Relaxed structures: F-43m BeTe(110) on I-42d CuGaSe2(110)

2 cells of BeTe(110) on 1 of CuGaSe2(110), with [1-12] along [1-11]; the film is strained by −0.9% and −2.2% in the plane and +1.1% along its normal. The learned potential PET-MAD placed the film on the substrate, for up to three pairs of terminations. DFT then relaxed up to 6 Å on each side of the interface, with the rest of the substrate held and the rest of the film rigid, and the same atoms of each slab alone.

The interface (20 Be, 12 Cu, 12 Ga, 24 Se and 20 Te atoms), relaxed in r2SCAN+rVV10:
88
Lattice="6.7912 0 0 -2.1829 6.4309 0 0 0 56" pbc="T T F"
Se 3.39 2.473 6.829
Se -1.146 5.7 7.17
Ga 3.076 0.388 7.749
Cu 5.298 3.41 7.774
Cu 2.5 3.028 8.97
Ga 6.724 0.004 9.168
Se 0.098 2.423 9.183
Se 2.306 5.522 9.179
Se 3.437 2.401 11.114
Ga -1.067 3.226 11.138
Cu 1.205 6.423 11.124
Se -1.071 5.647 11.158
Cu 0 0 13.117
Se 0.021 2.399 13.132
Ga 2.304 3.215 13.117
Se 2.343 5.639 13.102
Ga 3.396 0 15.095
Se 3.435 2.424 15.11
Cu -1.091 3.215 15.095
Se -1.07 5.615 15.08
Ga 0 0 17.073
Se 0.039 2.424 17.057
Cu 2.304 3.215 17.073
Se 2.326 5.615 17.088
Se 3.417 2.399 19.035
Cu 3.396 0 19.051
Ga -1.091 3.215 19.051
Se -1.052 5.639 19.066
Cu 0 0 21.029
Se 0.021 2.399 21.044
Ga 2.304 3.215 21.029
Se 2.343 5.639 21.013
Ga 3.396 0 23.006
Se 3.435 2.424 23.022
Cu -1.091 3.215 23.006
Se -1.07 5.615 22.991
Se 0.028 2.423 24.986
Cu 2.289 3.226 24.965
Se 2.316 5.619 25.001
Ga 4.596 6.427 24.97
Se 3.394 2.39 26.92
Se -1.05 5.646 26.946
Ga 5.661 3.233 26.959
Cu 1.216 6.422 26.981
Se 0.044 2.364 28.946
Ga 2.331 3.289 28.898
Cu 4.592 6.381 28.907
Se 2.321 5.664 28.953
Be -0.901 3.134 30.845
Be 1.353 6.224 30.848
Te 3.605 2.252 30.947
Te -0.929 5.517 30.916
Te 0.181 2.274 32.876
Be 2.454 3.091 32.936
Te 2.493 5.501 32.894
Be -2.006 6.279 32.917
Te 3.582 2.276 34.919
Be -0.925 3.08 34.902
Te -0.905 5.495 34.928
Be 1.376 6.286 34.908
Te 0.182 2.281 36.923
Be 2.468 3.076 36.924
Te 2.486 5.497 36.923
Be -2.019 6.291 36.924
Te 3.578 2.281 38.94
Be -0.928 3.076 38.942
Te -0.909 5.497 38.94
Be 1.376 6.291 38.942
Te 0.182 2.281 40.958
Be 2.468 3.076 40.96
Te 2.486 5.497 40.958
Be -2.019 6.291 40.96
Te 3.578 2.281 42.976
Be -0.928 3.076 42.977
Te -0.909 5.497 42.976
Be 1.376 6.291 42.977
Te 0.173 2.289 44.995
Be 2.457 3.086 44.963
Te 2.477 5.504 44.995
Be -2.03 6.301 44.963
Te 3.578 2.286 46.97
Te -0.909 5.501 46.97
Be -0.917 3.073 47.067
Be 1.388 6.288 47.067
Be 6.614 0.111 48.528
Be 2.127 3.326 48.528
Te 0.08 2.359 49.183
Te 2.384 5.575 49.183

The strained slab of F-43m BeTe(110) alone (20 Be and 20 Te atoms), relaxed in r2SCAN+rVV10:
40
Lattice="6.7912 0 0 -2.1829 6.4309 0 0 0 32" pbc="T T F"
Te 3.46 2.364 6.767
Te -1.029 5.579 6.768
Be 3.204 0.114 7.423
Be 5.506 3.329 7.423
Be 2.465 3.079 8.883
Be -2.023 6.294 8.883
Te 0.168 2.291 8.979
Te 2.473 5.506 8.979
Te 3.557 2.293 10.953
Be -0.95 3.089 10.987
Te -0.929 5.508 10.953
Be 1.356 6.304 10.985
Te 0.171 2.285 12.973
Be 2.456 3.08 12.974
Te 2.475 5.501 12.973
Be -2.031 6.295 12.974
Te 3.567 2.285 14.99
Be -0.939 3.08 14.992
Te -0.92 5.501 14.99
Be 1.365 6.295 14.992
Te 0.171 2.285 17.008
Be 2.456 3.08 17.01
Te 2.475 5.501 17.008
Be -2.031 6.295 17.01
Te 3.567 2.285 19.026
Be -0.939 3.08 19.027
Te -0.92 5.501 19.026
Be 1.365 6.295 19.027
Te 0.162 2.293 21.045
Be 2.446 3.09 21.013
Te 2.466 5.508 21.045
Be -2.041 6.305 21.013
Te 3.567 2.29 23.02
Te -0.92 5.505 23.02
Be -0.928 3.077 23.117
Be 1.377 6.293 23.117
Be 6.603 0.115 24.578
Be 2.116 3.33 24.578
Te 0.069 2.363 25.233
Te 2.373 5.579 25.233
